Relaxed structures from a DFT study of an O vacancy near the interface of amorphous SiO2 on amorphous InGaZnO4 (model 2)

They can include metastable forms and reference structures, such as a clean host or a free molecule. Learned potentials proposed many of the starting structures, and made any amorphous part.

A periodic cell (Ga20In20O149Si35Zn20), relaxed in r2SCAN:
244
Lattice="11 0 0 0 11 0 0 0 26.7144" pbc="T T T"
In 8.363 5.746 0.099
O 1.337 6.978 0.053
In 0.017 9.075 0.068
Zn 8.986 1.1 0.236
O 6.996 1.401 0.157
O 3.525 9.092 0.159
O 7.236 3.926 0.549
Zn 10.661 3.41 0.592
O 6.748 6.934 0.771
O 6.859 9.501 0.948
O 9.77 10.531 1.012
Ga 2.551 10.557 1.124
Zn 5.971 0.2 1.19
Zn 2.766 7.644 1.306
O 9.836 7.763 1.256
Zn 2.315 2.609 1.7
Zn 0.041 6.261 1.662
O 4.015 6.298 1.741
O 4.23 0.037 1.839
O 9.481 2.363 1.771
O 1.468 9.174 1.806
O 0.931 4.146 1.932
O 1.607 0.892 2.127
O 9.154 5.326 2.087
In 8.585 9.177 2.266
Zn 10.536 0.745 2.473
In 7.907 3.456 2.627
In 5.811 6.665 2.637
O 3.529 3.38 2.89
O 1.38 6.783 2.991
O 6.579 1.967 3.297
In 2.894 5.31 3.253
O 7.618 7.643 3.503
Ga 4.523 10.23 3.511
O 8.919 10.806 3.541
Ga 1.557 8.55 3.639
O 6.833 5.09 3.651
O 3.473 8.734 3.705
O 6.335 10.172 3.749
In 0.142 3.649 3.816
Ga 8.729 6.023 3.85
Zn 4.783 2.4 3.953
Zn 1.893 0.815 4.248
O 0.16 1.663 4.231
Ga 7.326 0.659 4.425
O 9.218 4.105 4.414
O 4.487 6.296 4.435
O 3.826 0.638 4.479
O 0.858 10.014 4.586
O 1.647 4.607 5.006
Zn 6.877 8.682 5.133
Zn 10.055 0.121 5.156
Ga 5.773 5.145 5.309
O 4.588 3.645 5.539
Ga 3.68 7.742 5.468
O 1.741 7.803 5.54
O 8.599 1.379 5.62
O 5.001 9.045 5.941
Ga 2.801 3.614 6.122
In 0.023 6.435 6.056
O 8.29 9.595 6.109
O 6.15 0.973 6.214
O 6.619 6.752 6.155
O 2.389 1.796 6.302
In 9.024 3.259 6.429
O 7.035 4.23 6.411
In 4.255 0.121 6.516
Ga 1.057 9.496 6.452
O 10.977 0.006 6.909
O 3.927 6.717 7.035
O 9.475 5.285 7.25
O 2.661 9.895 7.25
Zn 7.828 0.409 7.283
Zn 6.13 2.696 7.255
Ga 0.892 1.505 7.413
O 10.899 3.044 7.38
Ga 7.672 5.803 7.365
Zn 5.526 7.772 7.49
O 10.815 8.364 7.452
Ga 8.996 8.864 7.608
O 2.807 4.131 7.873
O 8.027 2.277 8.129
O 1.016 6.128 8.142
Ga 2.91 5.972 8.342
O 8.149 7.432 8.393
O 4.394 0.626 8.585
Zn 10.951 4.544 8.634
O 8.327 10.162 8.796
Zn 3.316 2.529 8.868
O 5.38 3.067 8.988
O 1.647 1.452 9.094
O 7.132 5.262 9.099
O 5.379 8.751 9.056
Ga 0.624 7.817 9.215
In 3.501 9.723 9.165
O 2.535 7.761 9.545
Ga 8.571 2.705 9.816
O 4.104 5.751 9.805
Ga 8.684 6.169 9.825
Ga 5.592 4.644 9.928
O 0.464 9.579 10.032
Zn 9.801 10.584 10.026
O 9.936 1.517 10.168
O 9.458 4.383 10.169
O 10.301 7.066 10.239
In 7.003 8.94 10.298
In 5.25 1.34 10.418
Ga 0.665 2.01 10.521
O 3.684 2.667 10.843
O 1.024 3.821 10.848
O 7.321 2.155 11.097
Ga 3.666 7.091 11.117
O 3.464 10.608 11.051
O 7.861 7.123 11.193
O 6.068 10.624 11.313
O 8.704 9.739 11.523
Ga 2.721 3.928 11.662
In 1.541 10.122 11.731
O 5.861 4.744 11.762
Zn 10.557 4.686 11.91
O 5.277 7.866 11.856
O 0.891 1.111 12.098
O 2.958 5.7 12.242
In 9.64 7.951 12.248
O 2.685 8.279 12.271
In 7.612 0.4 12.436
Zn 6.899 3.395 12.664
In 4.38 9.656 12.741
In 6.665 6.418 12.772
O 10.758 6.307 12.859
Zn 1.449 7.051 13.163
O 0.287 9.072 13.299
O 2.598 3.421 13.434
O 6.18 1.836 13.486
O 8.062 4.738 13.528
O 10.329 3.47 13.609
O 8.972 0.726 13.848
O 8.147 7.584 13.839
O 2.431 10.501 13.792
In 0.946 2.113 13.887
O 5.59 10.474 14.188
In 3.462 5.092 14.258
O 5.274 6.232 14.42
Si 1.128 9.864 14.478
Si 9.161 4.104 14.572
Si 5.607 0.989 14.754
O 0.162 0.08 14.997
O 2.162 6.512 15.077
Si 9.52 10.99 15.143
O 4.153 1.543 15.228
O 8.967 9.499 15.343
O 8.287 3.037 15.434
Si 8.16 8.114 15.365
O 4.02 8.249 15.62
O 1.635 2.48 15.737
O 9.842 5.023 15.748
Si 5.294 7.25 15.716
O 6.596 8.161 15.817
O 1.429 8.926 15.755
O 6.593 1.147 16.049
Si 2.513 7.776 16.049
Si 3.164 2.425 16.129
O 3.878 3.998 16.153
O 9.187 0.796 16.495
Si 7.978 1.862 16.491
O 8.858 7.242 16.516
O 5.087 6.235 16.965
Si 9.398 5.84 17.079
Si 4.653 4.752 17.426
O 2.543 7.513 17.63
O 3.182 1.966 17.667
O 5.924 3.9 17.851
O 8.247 5.069 17.919
O 7.97 2.422 18.006
O 10.566 6.173 18.154
O 0.768 0.784 18.404
Si 7.402 3.835 18.517
O 3.647 4.825 18.663
Si 2.036 1.776 18.781
Si 2.585 7.914 19.196
O 1.407 3.184 19.266
O 9.893 9.774 19.255
O 2.999 9.452 19.455
Si 10.875 0.056 19.561
Si 10.863 6.544 19.71
O 1.143 7.522 19.788
O 2.914 1.085 19.959
O 3.664 7.042 20.008
O 7.362 3.864 20.128
Si 3.805 5.45 20.158
O 9.938 1.14 20.345
O 9.7 7.425 20.437
O 0.123 5.143 20.504
Si 2.579 10.61 20.52
Si 9.31 8.991 20.599
O 0.981 10.523 20.635
Si 1.262 3.993 20.661
O 5.255 5.229 20.765
O 2.652 4.748 21.038
O 7.719 9.046 20.963
Si 6.5 4.429 21.38
Si 9.399 0.595 21.784
O 0.99 2.876 21.799
O 9.838 9.986 21.83
O 7.776 0.536 21.881
O 3.231 10.492 21.964
Si 7.264 10.006 22.222
O 5.892 3.214 22.256
O 7.366 5.442 22.262
O 5.677 9.836 22.327
O 10.03 1.529 22.938
Si 4.428 10.577 23.02
Si 0.457 2.264 23.186
O 4.93 1.057 23.416
O 9.647 5.009 23.433
O 8.803 7.408 23.368
Si 8.269 5.878 23.527
Si 5.347 2.594 23.625
O 7.882 9.75 23.711
O 1.374 1.198 24.016
O 3.979 3.312 24.186
O 0.472 3.469 24.253
O 3.876 9.858 24.347
O 0.971 5.991 24.377
Si 8.889 8.666 24.387
Si 10.792 4.889 24.538
O 6.495 2.807 24.763
O 10.345 9.138 24.835
O 7.554 5.633 24.926
O 3.213 7.324 24.924
Si 4.013 8.66 25.407
Si 2.098 6.298 25.497
O 5.596 8.342 25.5
Si 1.196 1.232 25.642
Si 3.492 3.446 25.72
O 8.174 8.205 25.796
O 2.815 4.889 25.954
O 10.235 4.9 26.088
O 10.762 1.774 26.17
O 2.373 2.319 26.239
O 1.533 10.779 26.258
Si 6.389 2.86 26.387
Si 6.769 8.288 26.58
O 4.777 3.086 26.675

A periodic cell (Ga20In20O149Si35Zn20, charge +2), relaxed in r2SCAN:
244
Lattice="11 0 0 0 11 0 0 0 26.7144" pbc="T T T"
O 6.871 1.327 0.119
O 1.28 7.022 0.056
Zn 8.9 1.086 0.181
In 10.96 9.077 0.196
O 3.544 9.164 0.183
O 7.085 3.847 0.345
Zn 10.516 3.457 0.568
O 6.685 6.842 0.756
Zn 5.783 0.026 0.943
O 6.823 9.424 0.932
O 9.698 10.573 1.047
Ga 2.488 10.641 1.166
Zn 2.75 7.695 1.277
Zn 0.094 6.266 1.608
O 9.879 7.83 1.627
O 9.33 2.384 1.733
Zn 2.174 2.71 1.684
O 3.977 6.324 1.723
O 1.471 9.222 1.831
O 4.173 0.11 1.86
O 0.785 4.252 1.889
O 8.966 5.202 1.857
O 1.531 0.969 2.201
In 7.653 3.44 2.349
In 8.514 9.333 2.329
Zn 10.467 0.891 2.5
In 5.743 6.745 2.623
O 3.322 3.411 3.011
O 1.423 6.835 2.98
In 2.916 5.405 3.305
O 6.506 2.092 3.39
Ga 8.595 6.165 3.397
O 7.568 7.724 3.468
Ga 4.538 10.3 3.519
O 6.884 5.115 3.58
Ga 1.553 8.609 3.645
O 8.909 10.958 3.592
O 3.485 8.791 3.748
O 6.361 10.242 3.755
In 0.133 3.92 3.86
Zn 4.683 2.445 3.973
O 0.093 1.934 4.244
Zn 1.845 0.968 4.3
O 4.546 6.34 4.424
O 3.826 0.676 4.517
Ga 7.314 0.79 4.475
O 10.006 5.614 4.454
O 0.875 10.095 4.605
Zn 10.054 0.207 5.192
O 1.659 4.757 5.163
Zn 6.894 8.778 5.173
Ga 5.858 5.167 5.29
O 1.712 7.802 5.522
Ga 3.697 7.8 5.473
O 8.655 1.547 5.636
O 4.631 3.715 5.561
O 5.052 9.065 5.956
O 6.657 6.753 6.128
O 8.383 9.625 6.093
O 6.231 0.978 6.212
Ga 2.85 3.683 6.186
In 0.31 6.271 6.239
O 2.36 1.881 6.251
O 7.182 4.219 6.323
In 4.324 0.109 6.521
Ga 1.065 9.529 6.459
In 9.131 3.258 6.693
O 0 0.056 6.916
O 3.931 6.74 7
Zn 6.205 2.737 7.234
O 9.585 5.327 7.151
O 2.697 9.891 7.222
Zn 7.877 0.412 7.327
Ga 7.781 5.838 7.298
O 10.871 8.329 7.422
Ga 0.954 1.52 7.453
Zn 5.568 7.739 7.494
O 0.006 3.093 7.556
Ga 9.055 8.867 7.616
O 2.876 4.161 7.941
O 8.05 2.252 8.216
O 1.099 6.09 8.243
O 8.215 7.413 8.348
Ga 3.012 6.023 8.398
O 4.457 0.628 8.566
O 8.369 10.146 8.794
Zn 3.396 2.525 8.882
O 5.438 3.079 8.959
Zn 0.232 4.461 8.958
O 7.247 5.211 9.011
O 5.429 8.76 9.025
O 1.749 1.41 9.099
Ga 0.67 7.83 9.246
In 3.548 9.727 9.161
O 2.589 7.755 9.536
O 4.271 5.825 9.776
Ga 8.74 6.14 9.812
Ga 8.627 2.665 9.913
Ga 5.706 4.651 9.898
O 0.483 9.578 10.018
O 10.011 1.48 10.142
Zn 9.786 10.553 10.1
O 9.499 4.353 10.221
O 10.34 7.048 10.222
In 5.337 1.35 10.413
In 6.994 8.897 10.35
Ga 0.74 1.929 10.527
O 3.751 2.646 10.838
O 1.062 3.784 10.789
O 3.476 10.572 11.046
O 7.361 2.098 11.144
Ga 3.752 7.068 11.145
O 7.891 7.072 11.169
O 6.067 10.608 11.298
O 8.689 9.693 11.55
Ga 2.762 3.881 11.66
O 5.964 4.714 11.718
In 1.57 10.07 11.73
O 5.35 7.873 11.859
Zn 10.548 4.61 11.983
O 0.94 1.068 12.108
O 3.037 5.643 12.209
In 9.664 7.908 12.257
O 2.733 8.227 12.266
In 7.54 0.308 12.549
Zn 6.941 3.363 12.696
O 10.806 6.27 12.831
In 6.716 6.374 12.781
In 4.386 9.637 12.76
Zn 1.496 6.996 13.153
O 0.319 9.035 13.265
O 2.572 3.38 13.414
O 6.148 1.852 13.518
O 8.111 4.704 13.531
O 10.354 3.422 13.628
O 9.003 0.683 13.837
O 8.186 7.537 13.828
O 2.466 10.442 13.788
In 0.954 2.049 13.913
O 5.68 10.471 14.136
In 3.481 5.015 14.266
O 5.287 6.173 14.384
Si 1.153 9.81 14.466
Si 9.182 4.057 14.598
Si 5.614 0.97 14.78
O 0.188 0.03 14.978
O 2.18 6.45 15.037
Si 9.544 10.943 15.137
O 4.144 1.444 15.272
O 8.986 9.453 15.321
O 8.297 2.977 15.42
Si 8.178 8.068 15.359
O 4.031 8.188 15.586
O 1.643 2.423 15.748
Si 5.307 7.189 15.688
O 1.434 8.855 15.725
O 9.852 4.972 15.774
O 6.604 8.111 15.772
Si 2.524 7.709 16.019
O 6.615 1.095 16.056
O 3.881 3.921 16.142
Si 3.163 2.351 16.169
O 9.215 0.747 16.488
Si 8.003 1.808 16.492
O 8.865 7.198 16.512
O 5.105 6.165 16.926
Si 9.374 5.792 17.097
Si 4.649 4.695 17.413
O 2.535 7.43 17.59
O 3.162 1.91 17.708
O 5.896 3.812 17.843
O 8.189 5.028 17.889
O 7.992 2.374 17.997
O 10.51 6.112 18.2
O 0.726 0.759 18.44
Si 7.381 3.772 18.496
O 3.616 4.812 18.621
Si 2.009 1.733 18.823
Si 2.543 7.887 19.142
O 1.401 3.155 19.288
O 2.939 9.437 19.349
O 9.821 9.753 19.307
Si 10.829 0.021 19.589
Si 10.841 6.523 19.737
O 1.098 7.527 19.737
O 2.867 1.029 20.014
O 3.61 7.036 19.987
O 7.337 3.774 20.104
Si 3.793 5.449 20.109
O 9.912 1.109 20.395
O 0.154 5.14 20.546
O 9.693 7.398 20.497
Si 2.532 10.523 20.491
O 5.284 5.279 20.63
O 0.937 10.445 20.638
Si 1.284 3.979 20.674
Si 9.289 8.961 20.664
O 2.694 4.711 21.03
O 7.705 9.001 21.066
Si 6.479 4.453 21.293
Si 9.385 0.573 21.838
O 1.007 2.868 21.823
O 9.82 9.962 21.9
O 3.195 10.255 21.916
O 7.766 0.503 21.993
O 7.412 5.489 22.081
O 5.787 3.334 22.231
Si 7.262 9.97 22.317
O 5.677 9.819 22.434
O 10.018 1.536 22.971
Si 4.356 10.55 22.969
O 4.696 1.111 23.155
Si 0.447 2.269 23.195
O 9.62 4.956 23.371
Si 8.255 5.851 23.394
O 8.862 7.365 23.394
Si 5.169 2.599 23.499
O 7.868 9.679 23.819
O 1.334 1.197 24.059
O 3.834 3.316 24.15
O 0.476 3.484 24.265
O 0.915 6.032 24.363
Si 8.898 8.594 24.442
O 3.872 9.947 24.392
Si 10.761 4.898 24.483
O 6.32 2.639 24.659
O 7.404 5.553 24.712
O 3.147 7.399 24.948
O 10.318 9.092 24.967
Si 3.99 8.715 25.412
Si 2.039 6.348 25.48
O 5.569 8.331 25.5
Si 1.098 1.259 25.668
Si 3.368 3.467 25.683
O 8.178 8.02 25.841
O 2.761 4.939 25.944
O 10.153 4.932 26.022
O 10.649 1.796 26.172
O 2.229 2.39 26.28
Si 6.223 2.735 26.258
O 1.454 10.829 26.332
O 4.645 3.024 26.625
In 8.192 5.626 26.571
Si 6.741 8.201 26.572

A periodic cell (Ga20In20O149Si35Zn20, charge -1, net moment 1 μB), relaxed in r2SCAN:
244
Lattice="11 0 0 0 11 0 0 0 26.7144" pbc="T T T"
O 1.352 6.991 0.038
In 8.391 5.839 0.14
In 0.037 9.064 0.055
Zn 8.987 1.083 0.234
O 7.019 1.437 0.164
O 3.492 9.086 0.151
O 7.243 3.978 0.545
Zn 10.644 3.411 0.584
O 6.75 7.023 0.78
O 6.873 9.601 0.971
O 9.791 10.513 1.007
Ga 2.568 10.56 1.124
O 9.809 7.712 1.176
Zn 2.769 7.642 1.321
Zn 6.1 0.369 1.485
Zn 2.314 2.601 1.7
Zn 0.049 6.239 1.653
O 4.014 6.285 1.729
O 4.25 0.02 1.834
O 9.481 2.353 1.767
O 1.456 9.176 1.802
O 0.929 4.136 1.92
O 1.61 0.887 2.122
O 9.168 5.32 2.107
In 8.587 9.153 2.249
Zn 10.54 0.728 2.467
In 7.899 3.451 2.608
In 5.809 6.657 2.633
O 3.568 3.376 2.841
O 1.377 6.776 2.973
O 6.561 1.862 3.178
In 2.895 5.292 3.24
O 7.625 7.629 3.496
Ga 4.499 10.199 3.498
O 8.908 10.783 3.53
O 6.82 5.061 3.639
Ga 1.544 8.537 3.639
O 3.459 8.702 3.689
O 6.316 10.156 3.739
In 0.129 3.628 3.803
Zn 4.77 2.365 3.931
Ga 8.747 6.013 3.877
O 0.147 1.641 4.217
Zn 1.883 0.801 4.26
Ga 7.317 0.626 4.434
O 9.2 4.066 4.407
O 4.479 6.276 4.432
O 3.819 0.616 4.472
O 0.841 10 4.583
O 1.657 4.572 4.969
Zn 10.046 0.108 5.147
Zn 6.871 8.653 5.125
Ga 5.766 5.124 5.3
O 4.589 3.609 5.513
Ga 3.67 7.718 5.466
O 1.735 7.79 5.534
O 8.59 1.371 5.604
O 4.992 9.026 5.927
In 10.995 6.435 6.05
Ga 2.798 3.589 6.102
O 6.611 6.738 6.15
O 8.274 9.585 6.102
O 6.149 0.962 6.187
O 2.365 1.776 6.28
In 9.017 3.251 6.428
O 7.021 4.215 6.411
In 4.255 0.099 6.507
Ga 1.047 9.484 6.452
O 10.962 10.995 6.908
O 3.925 6.701 7.036
O 2.652 9.883 7.243
Zn 7.823 0.403 7.279
Zn 6.117 2.68 7.256
O 9.456 5.27 7.262
Ga 0.882 1.494 7.41
O 10.891 3.035 7.377
Ga 7.655 5.79 7.369
O 10.804 8.353 7.449
Zn 5.516 7.766 7.488
Ga 8.986 8.857 7.604
O 2.811 4.113 7.851
O 8.021 2.268 8.124
O 1.012 6.119 8.142
Ga 2.904 5.95 8.338
O 8.14 7.426 8.391
O 4.39 0.623 8.572
Zn 10.941 4.539 8.629
O 8.326 10.16 8.791
Zn 3.318 2.52 8.86
O 5.381 3.055 8.993
O 1.642 1.449 9.09
O 7.12 5.259 9.108
O 5.373 8.752 9.053
Ga 0.624 7.808 9.215
In 3.489 9.721 9.163
O 2.535 7.751 9.55
Ga 8.567 2.705 9.811
O 4.088 5.731 9.81
Ga 8.68 6.168 9.824
Ga 5.582 4.632 9.935
O 0.475 9.574 10.028
Zn 9.813 10.58 10.008
O 9.932 1.515 10.166
O 9.451 4.383 10.169
O 10.3 7.061 10.242
In 7.002 8.941 10.294
In 5.229 1.321 10.426
Ga 0.662 2.013 10.518
O 3.672 2.671 10.839
O 1.016 3.824 10.852
O 7.326 2.161 11.102
Ga 3.659 7.098 11.108
O 3.473 10.626 11.05
O 7.864 7.124 11.198
O 6.077 10.616 11.338
O 8.721 9.745 11.519
Ga 2.718 3.942 11.654
In 1.546 10.13 11.732
O 5.848 4.744 11.774
Zn 10.554 4.695 11.906
O 5.274 7.859 11.855
O 0.882 1.115 12.099
O 2.943 5.716 12.242
In 9.643 7.955 12.243
O 2.688 8.296 12.277
In 7.648 0.417 12.414
Zn 6.893 3.395 12.665
In 4.399 9.665 12.734
In 6.664 6.422 12.771
O 10.756 6.311 12.869
Zn 1.446 7.066 13.158
O 0.289 9.077 13.317
O 2.605 3.433 13.433
O 6.199 1.828 13.499
O 8.054 4.738 13.547
O 10.327 3.472 13.619
O 8.148 7.593 13.847
O 2.425 10.526 13.801
O 8.966 0.733 13.874
In 0.957 2.123 13.883
In 3.47 5.111 14.245
O 5.567 10.47 14.225
O 5.281 6.249 14.434
Si 1.131 9.878 14.487
Si 9.161 4.106 14.58
Si 5.613 0.99 14.763
O 0.162 0.088 15.018
O 2.166 6.525 15.084
O 4.165 1.57 15.232
Si 9.522 10.997 15.161
Si 8.162 8.123 15.37
O 8.975 9.504 15.367
O 8.293 3.047 15.461
O 4.025 8.261 15.643
O 1.641 2.498 15.739
Si 5.3 7.266 15.727
O 9.849 5.028 15.754
O 6.602 8.177 15.835
O 1.438 8.944 15.768
O 6.591 1.155 16.068
Si 3.171 2.45 16.125
Si 2.516 7.787 16.053
O 3.883 4.022 16.161
O 9.186 0.799 16.518
Si 7.978 1.866 16.508
O 8.855 7.244 16.524
O 5.101 6.253 16.983
Si 9.405 5.846 17.081
Si 4.66 4.769 17.431
O 2.54 7.518 17.637
O 3.191 1.992 17.666
O 5.932 3.918 17.863
O 8.265 5.073 17.935
O 7.966 2.427 18.027
O 10.575 6.19 18.154
O 0.777 0.804 18.394
Si 7.408 3.846 18.529
O 3.659 4.838 18.674
Si 2.043 1.799 18.774
Si 2.59 7.927 19.198
O 9.9 9.793 19.242
O 1.41 3.203 19.267
Si 10.883 0.075 19.548
O 3.006 9.466 19.451
Si 10.868 6.562 19.71
O 1.148 7.539 19.798
O 2.919 1.104 19.951
O 3.669 7.058 20.014
O 7.367 3.89 20.141
Si 3.811 5.465 20.166
O 9.948 1.163 20.328
O 9.703 7.447 20.431
O 0.125 5.161 20.505
Si 2.587 10.629 20.511
Si 9.313 9.013 20.588
O 0.988 10.539 20.622
Si 1.264 4.01 20.663
O 5.257 5.247 20.785
O 7.722 9.07 20.95
O 2.653 4.766 21.041
Si 6.502 4.443 21.398
O 7.774 0.564 21.84
Si 9.398 0.621 21.764
O 0.989 2.893 21.799
O 9.842 10.014 21.811
O 3.243 10.519 21.952
Si 7.267 10.037 22.207
O 5.893 3.215 22.254
O 7.358 5.449 22.297
O 5.681 9.851 22.325
O 10.023 1.551 22.922
Si 4.43 10.59 23.023
Si 0.451 2.282 23.187
O 4.943 1.064 23.426
O 9.656 5.069 23.44
O 8.765 7.455 23.366
Si 5.358 2.604 23.634
Si 8.267 5.917 23.552
O 7.904 9.814 23.689
O 1.368 1.214 24.008
O 3.987 3.321 24.185
O 0.45 3.486 24.249
O 3.85 9.86 24.328
O 0.995 5.998 24.369
Si 8.881 8.713 24.387
Si 10.797 4.917 24.547
O 6.513 2.833 24.759
O 10.354 9.146 24.818
O 3.247 7.321 24.917
O 7.579 5.682 24.963
Si 4.01 8.679 25.407
Si 2.121 6.307 25.493
O 5.6 8.42 25.511
Si 1.202 1.239 25.64
Si 3.506 3.452 25.723
O 8.155 8.302 25.795
O 2.827 4.894 25.95
O 10.245 4.924 26.095
O 10.765 1.775 26.162
O 2.382 2.326 26.227
O 1.544 10.787 26.25
Si 6.415 2.889 26.389
Si 6.764 8.393 26.606
O 4.796 3.101 26.667

A periodic cell (Ga20In20O149Si35Zn20, charge +1, net moment 1 μB), relaxed in r2SCAN:
244
Lattice="11 0 0 0 11 0 0 0 26.7144" pbc="T T T"
O 1.298 6.975 0.019
In 0.001 9.116 0.049
O 3.499 9.124 0.149
O 6.947 1.34 0.234
Zn 8.954 1.094 0.259
Zn 10.582 3.459 0.546
O 7.171 3.862 0.457
O 6.683 6.891 0.78
O 6.972 9.47 0.959
O 9.805 10.577 1.05
Zn 2.716 7.681 1.231
Ga 2.541 10.566 1.169
Zn 5.964 0.076 1.256
O 9.866 7.826 1.255
Zn 10.994 6.286 1.567
Zn 2.256 2.642 1.687
O 3.769 6.221 1.727
O 9.464 2.407 1.793
O 1.472 9.149 1.827
O 0.877 4.207 1.895
O 9.042 5.306 1.882
O 4.224 10.968 1.916
O 1.605 0.901 2.168
In 8.681 9.21 2.32
Zn 10.535 0.792 2.497
In 7.796 3.444 2.5
In 5.521 6.859 2.601
O 3.267 3.348 3.117
O 1.082 6.758 3.168
O 6.519 2.041 3.346
In 2.705 5.349 3.293
O 6.692 5.191 3.518
Ga 8.468 5.963 3.539
Ga 4.534 10.163 3.599
O 8.911 10.901 3.556
Ga 1.464 8.545 3.652
In 0.083 3.677 3.757
O 8.232 7.727 3.805
O 3.379 8.719 3.777
O 6.373 10.195 3.755
Zn 4.708 2.41 3.984
Zn 1.904 0.868 4.278
O 0.161 1.726 4.258
O 9.225 4.374 4.321
O 3.837 0.616 4.527
Ga 7.323 0.734 4.451
O 4.321 6.243 4.481
O 0.835 10.021 4.631
Zn 6.986 8.71 5.109
Zn 10.032 0.16 5.179
O 1.502 4.689 5.165
Ga 5.742 5.198 5.263
Ga 3.658 7.765 5.486
O 8.636 1.532 5.586
O 4.609 3.664 5.597
O 1.698 7.783 5.615
O 5.01 9.087 5.887
Ga 2.809 3.661 6.145
O 6.58 6.827 6.09
O 8.351 9.705 6.144
O 6.207 1.007 6.216
O 2.343 1.869 6.282
O 7.084 4.323 6.333
In 9.076 3.399 6.4
In 0.434 6.277 6.365
In 4.323 0.12 6.539
Ga 1.059 9.552 6.498
O 9.552 5.519 6.831
O 10.968 0.068 6.936
O 3.919 6.805 7.081
Zn 6.18 2.781 7.202
Ga 7.746 5.933 7.242
Zn 7.908 0.493 7.294
O 2.688 9.918 7.261
Ga 0.864 1.59 7.411
O 10.901 3.172 7.468
Zn 5.549 7.854 7.458
O 10.892 8.384 7.519
Ga 9.072 8.934 7.627
O 2.824 4.188 7.905
O 8.079 2.366 8.1
O 8.223 7.463 8.33
Ga 3.011 6.024 8.434
O 1.089 6.102 8.374
O 4.417 0.681 8.589
Zn 3.367 2.547 8.847
O 8.366 10.201 8.823
O 5.431 3.13 8.953
Zn 0.256 4.404 8.953
O 7.25 5.28 8.982
O 5.425 8.834 9.021
O 1.671 1.511 9.067
In 3.531 9.773 9.188
Ga 0.667 7.895 9.307
O 2.583 7.808 9.602
Ga 8.62 2.746 9.802
O 4.236 5.831 9.821
Ga 8.722 6.218 9.802
Ga 5.715 4.706 9.873
O 0.493 9.648 10.072
Zn 9.799 10.617 10.094
O 9.977 1.551 10.156
O 9.505 4.43 10.171
O 10.303 7.146 10.263
In 7.011 8.986 10.318
In 5.335 1.417 10.395
Ga 0.716 1.966 10.54
O 3.713 2.672 10.819
O 1.048 3.822 10.812
O 7.37 2.177 11.084
O 3.467 10.617 11.077
Ga 3.716 7.121 11.166
O 7.861 7.146 11.16
O 6.075 10.677 11.297
O 8.7 9.759 11.562
Ga 2.765 3.928 11.655
O 5.964 4.768 11.701
In 1.569 10.114 11.783
O 5.322 7.92 11.864
Zn 10.541 4.676 11.956
O 0.912 1.108 12.122
O 3.007 5.692 12.227
In 9.645 7.965 12.266
O 2.723 8.277 12.328
In 7.587 0.406 12.489
Zn 6.954 3.418 12.653
O 10.782 6.317 12.848
In 6.689 6.435 12.767
In 4.397 9.688 12.765
Zn 1.46 7.062 13.193
O 0.309 9.068 13.322
O 2.581 3.424 13.414
O 6.178 1.895 13.489
O 8.1 4.755 13.525
O 10.348 3.476 13.614
O 9 0.736 13.846
O 8.165 7.58 13.833
O 2.447 10.505 13.829
In 0.948 2.106 13.911
O 5.655 10.521 14.157
In 3.458 5.076 14.269
O 5.274 6.225 14.395
Si 1.143 9.861 14.511
Si 9.179 4.112 14.582
Si 5.617 1.031 14.754
O 0.173 0.079 15.012
O 2.162 6.502 15.073
Si 9.529 10.988 15.144
O 4.149 1.536 15.228
O 8.972 9.497 15.324
O 8.308 3.032 15.422
Si 8.165 8.112 15.362
O 4.021 8.236 15.615
O 1.639 2.493 15.744
Si 5.297 7.237 15.701
O 9.852 5.028 15.758
O 6.594 8.158 15.787
O 1.435 8.914 15.778
O 6.597 1.174 16.047
Si 3.165 2.413 16.146
Si 2.519 7.757 16.056
O 3.88 3.983 16.15
O 9.187 0.784 16.495
Si 7.994 1.865 16.488
O 8.854 7.241 16.516
O 5.099 6.218 16.945
Si 9.39 5.84 17.089
Si 4.655 4.742 17.422
O 2.546 7.464 17.626
O 3.168 1.938 17.676
O 5.92 3.878 17.836
O 8.228 5.071 17.914
O 7.993 2.423 17.996
O 10.554 6.163 18.164
O 0.734 0.774 18.402
Si 7.397 3.822 18.505
O 3.636 4.82 18.645
Si 2.012 1.752 18.787
Si 2.573 7.888 19.188
O 1.394 3.166 19.266
O 9.845 9.76 19.254
O 2.974 9.434 19.41
Si 10.835 0.038 19.552
Si 10.853 6.529 19.721
O 1.133 7.505 19.785
O 2.877 1.052 19.97
O 3.651 7.028 20.012
O 7.343 3.808 20.11
Si 3.79 5.434 20.146
O 9.908 1.117 20.354
O 9.691 7.41 20.447
O 0.114 5.125 20.511
Si 2.538 10.565 20.497
Si 9.287 8.971 20.605
O 0.942 10.476 20.608
Si 1.252 3.973 20.661
O 5.246 5.206 20.729
O 2.646 4.724 21.03
O 7.696 9.016 20.971
Si 6.498 4.425 21.344
Si 9.376 0.571 21.796
O 0.982 2.855 21.802
O 9.811 9.963 21.842
O 7.754 0.505 21.915
O 3.17 10.389 21.944
O 7.409 5.484 22.121
Si 7.232 9.972 22.227
O 5.905 3.26 22.292
O 5.643 9.81 22.308
O 10.014 1.512 22.942
Si 4.38 10.548 22.972
Si 0.44 2.249 23.186
O 4.829 1.063 23.274
O 9.649 4.981 23.366
Si 8.273 5.857 23.424
O 8.847 7.378 23.355
Si 5.294 2.561 23.588
O 7.815 9.68 23.727
O 1.344 1.185 24.042
O 3.943 3.286 24.187
O 0.463 3.462 24.251
O 0.969 5.99 24.341
O 3.87 9.872 24.341
Si 8.861 8.626 24.383
Si 10.781 4.891 24.486
O 6.422 2.641 24.764
O 7.462 5.548 24.761
O 10.281 9.181 24.844
O 3.219 7.331 24.944
Si 4.013 8.682 25.404
Si 2.086 6.297 25.472
O 5.598 8.395 25.547
Si 1.146 1.239 25.662
Si 3.448 3.433 25.711
O 8.16 8.061 25.776
O 2.796 4.887 25.932
O 10.18 4.926 26.021
O 10.71 1.787 26.181
O 2.31 2.337 26.267
O 1.497 10.797 26.305
Si 6.31 2.749 26.373
In 8.221 5.683 26.643
Si 6.785 8.257 26.607
O 4.712 3.032 26.688
